Relaxed structures: R-3m Al4C3(0001) on Cm ScAl3N4(010) [wurtzite (11-20)]

6 cells of Al4C3(0001) on 1 of ScAl3N4(010), with [10-10] along [001]; the film is strained by +1.2% and −3.1% in the plane and +0.3% along its normal. The learned potential PET-MAD placed the film on the substrate, for up to three pairs of terminations. DFT then relaxed up to 6 Å on each side of the interface, with the rest of the substrate held and the rest of the film rigid, and the same atoms of each slab alone.

The strained slab of R-3m Al4C3(0001) alone (72 Al and 54 C atoms), relaxed in r2SCAN+rVV10:
126
Lattice="5.592 0 0 0.0003 10.1111 0 0 0 38.4" pbc="T T F"
Al 2.646 1.664 7.699
Al 5.443 3.349 7.699
Al 2.647 5.035 7.699
Al 5.442 6.72 7.699
Al 2.647 8.405 7.699
Al 5.443 10.091 7.699
C 4.543 1.664 7.935
C 1.748 3.35 7.935
C 4.544 5.034 7.935
C 1.748 6.72 7.935
C 4.544 8.405 7.935
C 1.748 10.09 7.935
Al 4.523 1.665 9.871
Al 1.727 3.35 9.871
Al 4.523 5.035 9.871
Al 1.727 6.72 9.871
Al 4.523 8.405 9.871
Al 1.727 10.091 9.871
C 2.675 1.665 10.874
C 5.471 3.35 10.874
C 2.676 5.035 10.874
C 5.472 6.72 10.874
C 2.676 8.405 10.874
C 5.472 10.091 10.874
Al 0.829 1.665 11.869
Al 3.625 3.35 11.869
Al 0.829 5.035 11.869
Al 3.625 6.72 11.869
Al 0.829 8.405 11.869
Al 3.625 10.091 11.869
C 0.813 1.665 13.782
C 3.609 3.35 13.782
C 0.813 5.036 13.782
C 3.609 6.721 13.782
C 0.813 8.406 13.782
C 3.609 10.091 13.782
Al 2.713 1.666 14.126
Al 5.51 3.351 14.126
Al 2.714 5.036 14.126
Al 5.51 6.721 14.126
Al 2.714 8.406 14.126
Al 5.51 10.092 14.126
Al 0.802 1.665 15.947
Al 3.598 3.351 15.947
Al 0.802 5.036 15.947
Al 3.598 6.721 15.947
Al 0.802 8.406 15.947
Al 3.598 10.091 15.947
C 2.701 1.665 16.29
C 5.497 3.351 16.29
C 2.701 5.036 16.29
C 5.497 6.721 16.29
C 2.702 8.406 16.29
C 5.498 10.091 16.29
Al 2.679 1.666 18.204
Al 5.475 3.351 18.204
Al 2.679 5.036 18.204
Al 5.475 6.721 18.204
Al 2.679 8.406 18.204
Al 5.475 10.092 18.204
C 0.827 1.665 19.2
C 3.623 3.35 19.2
C 0.827 5.035 19.2
C 3.623 6.72 19.2
C 0.827 8.405 19.2
C 3.623 10.091 19.2
Al 4.568 1.664 20.196
Al 1.772 3.349 20.196
Al 4.568 5.035 20.196
Al 1.772 6.72 20.196
Al 4.568 8.405 20.196
Al 1.772 10.09 20.196
C 4.541 1.665 22.109
C 1.745 3.35 22.109
C 4.541 5.036 22.109
C 1.745 6.721 22.109
C 4.541 8.406 22.109
C 1.745 10.091 22.109
Al 0.85 1.666 22.454
Al 3.646 3.351 22.454
Al 0.85 5.036 22.454
Al 3.646 6.721 22.454
Al 0.85 8.406 22.454
Al 3.646 10.092 22.454
Al 4.53 1.665 24.274
Al 1.734 3.351 24.274
Al 4.53 5.036 24.274
Al 1.734 6.721 24.274
Al 4.53 8.406 24.274
Al 1.734 10.091 24.274
C 0.837 1.665 24.618
C 3.633 3.351 24.618
C 0.837 5.036 24.618
C 3.634 6.721 24.618
C 0.838 8.406 24.618
C 3.634 10.091 24.618
Al 0.83 1.661 26.527
Al 3.626 3.346 26.527
Al 0.831 5.031 26.527
Al 3.627 6.716 26.527
Al 0.831 8.401 26.527
Al 3.627 10.087 26.527
C 4.572 1.661 27.51
C 1.776 3.346 27.51
C 4.572 5.031 27.51
C 1.776 6.716 27.51
C 4.572 8.401 27.51
C 1.776 10.087 27.51
Al 2.727 1.661 28.523
Al 5.523 3.346 28.523
Al 2.727 5.031 28.523
Al 5.523 6.716 28.523
Al 2.727 8.401 28.523
Al 5.523 10.086 28.523
C 2.706 1.659 30.464
C 5.502 3.344 30.464
C 2.707 5.03 30.464
C 5.502 6.715 30.464
C 2.707 8.4 30.464
C 5.503 10.085 30.464
Al 4.605 1.66 30.716
Al 1.809 3.345 30.716
Al 4.605 5.03 30.716
Al 1.809 6.716 30.716
Al 4.605 8.401 30.716
Al 1.809 10.086 30.716
